Relaxed structures from a DFT study of an interstitial O2 molecule in amorphous Ga2O3

They can include metastable forms and reference structures, such as a clean host or a free molecule. Learned potentials proposed many of the starting structures, and made any amorphous part.

A periodic cell (Ga72O110, charge -2), relaxed in HSE06:
182
Lattice="12.9476 0 0 0 12.9476 0 0 0 12.9476" pbc="T T T"
Ga 2.159 1.083 0.069
O 12.188 5.994 0.102
O 2.458 7.075 0.19
Ga 1.583 8.72 0.166
O 10.512 0.55 0.3
Ga 9.223 4.915 0.44
O 5.999 11.655 0.38
Ga 6.436 5.94 0.501
O 4.366 9.639 0.529
Ga 12.075 10.3 0.499
O 0.42 0.955 0.702
Ga 7.044 2.557 0.865
O 0.16 3.629 0.936
O 12.799 8.624 0.893
Ga 6.217 9.767 0.861
O 10.395 3.624 1.033
O 3.803 3.952 1.039
O 7.486 4.467 1.02
O 8.09 9.678 1.028
Ga 3.271 11.022 1.066
O 9.574 6.533 1.222
Ga 11.461 7.231 1.331
O 5.577 1.48 1.433
Ga 10.04 1.886 1.448
Ga 3.531 5.824 1.377
O 6.797 7.384 1.605
O 10.363 8.77 1.702
O 1.961 9.928 1.713
O 2.692 1.601 1.782
Ga 8.592 8.005 1.911
Ga 5.593 12.647 1.882
O 8.333 1.926 2.203
Ga 0.156 1.969 2.218
Ga 4.238 2.603 2.239
O 11.916 10.993 2.249
Ga 0.365 4.884 2.25
O 3.888 12.132 2.487
O 2.101 5.558 2.555
O 4.94 6.001 2.729
O 5.955 9.699 2.719
O 11.316 1.573 2.774
O 12.234 6.309 2.83
Ga 5.413 7.896 2.996
O 3.557 8.045 3.032
Ga 10.632 9.927 3.1
O 6.903 12.278 3.126
O 5.781 3.344 3.172
O 0.875 0.499 3.328
Ga 2.758 0.496 3.436
O 0.324 3.391 3.452
Ga 0.012 11.84 3.492
Ga 7.792 0.869 3.57
Ga 2.357 9.426 3.55
O 8.25 8.509 3.722
O 9.198 10.937 3.733
Ga 6.08 5.007 3.771
Ga 7.364 10.36 3.777
Ga 2.602 6.686 3.928
O 3.838 1.968 3.964
O 7.723 5.67 4.232
O 1.332 7.985 4.194
O 11.378 8.69 4.223
O 1.4 10.868 4.236
O 10.084 3.685 4.401
Ga 12.661 7.226 4.436
Ga 10.688 1.986 4.457
O 9.351 0.709 4.624
O 5.756 7.647 4.839
O 11.608 11.93 4.755
O 6.916 1.685 4.984
Ga 5.29 2.613 4.973
Ga 7.668 7.386 5.081
Ga 0.156 3.591 5.225
O 3.49 9.79 5.231
Ga 9.079 4.852 5.262
O 0.563 5.481 5.286
Ga 9.748 11.769 5.331
O 2.745 0.048 5.354
O 3.172 5.91 5.439
O 6.535 10.216 5.444
O 5.557 4.482 5.516
O 9.556 6.752 5.701
O 12.002 1.6 5.817
Ga 10.569 8.355 5.852
Ga 2.367 11.21 5.855
Ga 5.033 9.048 6.034
O 1.733 3.127 6.113
O 8.054 12.287 6.192
Ga 8.175 1.156 6.31
O 12.136 7.464 6.256
O 9.905 9.981 6.289
Ga 12.176 12.71 6.331
Ga 2.642 1.539 6.465
Ga 4.684 5.75 6.503
O 4.438 2.018 6.575
O 11.9 4.031 6.557
Ga 2.016 4.975 6.587
O 0.673 11.763 6.838
O 7.498 7.512 6.935
O 9.544 2.182 6.968
O 8.424 4.704 6.992
Ga 6.75 11.272 7.006
Ga 12.218 5.82 7.075
O 10.549 12.35 7.136
O 4.683 7.412 7.294
Ga 11.261 2.604 7.465
O 7.191 1.922 7.699
O 3.561 4.779 7.679
Ga 9.047 6.426 7.715
O 5.505 9.914 7.708
O 2.975 11.033 7.69
Ga 5.492 1.411 7.94
O 5.573 12.512 7.923
O 0.882 5.574 7.957
Ga 9.882 10.824 7.963
O 1.893 0.929 8.094
Ga 8.501 3.262 8.213
O 10.792 5.857 8.17
Ga 7.692 8.835 8.197
O 8.039 10.632 8.285
O 9.481 8.252 8.421
Ga 1.631 12.038 8.431
O 12.198 1.718 8.816
Ga 4.493 11.206 8.778
O 10.232 3.4 9.085
Ga 5.11 7.236 9.067
O 4.56 2.242 9.328
Ga 3.865 3.984 9.285
O 5.517 5.427 9.291
O 10.826 10.317 9.424
Ga 0.993 1.758 9.541
O 1.907 3.354 9.453
O 8.615 5.848 9.47
O 6.705 8.043 9.518
Ga 0.955 4.88 9.667
O 7.453 3.4 9.805
O 0.709 11.33 9.82
Ga 10.44 5.256 9.983
Ga 10.441 8.565 10.038
O 3.255 12.372 9.951
Ga 10.752 1.878 10.131
Ga 7.102 5.141 10.197
O 9.004 1.199 10.318
O 11.103 6.976 10.519
O 4.083 7.779 10.529
O 5.192 10.73 10.506
Ga 4.15 0.898 10.601
O 12.34 4.777 10.613
O 1.53 6.248 10.726
Ga 11.951 11.129 10.71
O 5.989 0.549 10.807
O 11.189 12.875 10.802
Ga 7.297 1.996 10.995
O 3.648 4.645 11.003
O 1.084 0.825 11.132
Ga 7.406 7.919 11.199
O 0.308 8.472 11.261
O 9.007 8.768 11.269
Ga 1.813 11.56 11.34
Ga 12.707 6.66 11.391
O 12.048 9.239 11.371
Ga 3.22 6.44 11.527
Ga 6.359 11.827 11.503
O 11.728 2.372 11.618
Ga 4.388 9.358 11.587
O 8.192 11.639 11.63
O 9.98 4.646 11.726
O 7.263 6.173 11.771
O 2.505 9.824 11.795
Ga 9.364 0.162 11.853
O 3.46 1.923 11.942
O 6.11 3.163 12.137
O 6.258 8.974 12.096
Ga 12.27 0.631 12.228
Ga 4.341 3.533 12.29
O 0.116 11.509 12.341
Ga 11.724 4.025 12.543
Ga 8.991 10.165 12.48
O 10.613 10.866 12.49
O 8.036 1.51 12.619
O 2.837 12.303 12.756
O 4.72 6.083 12.897
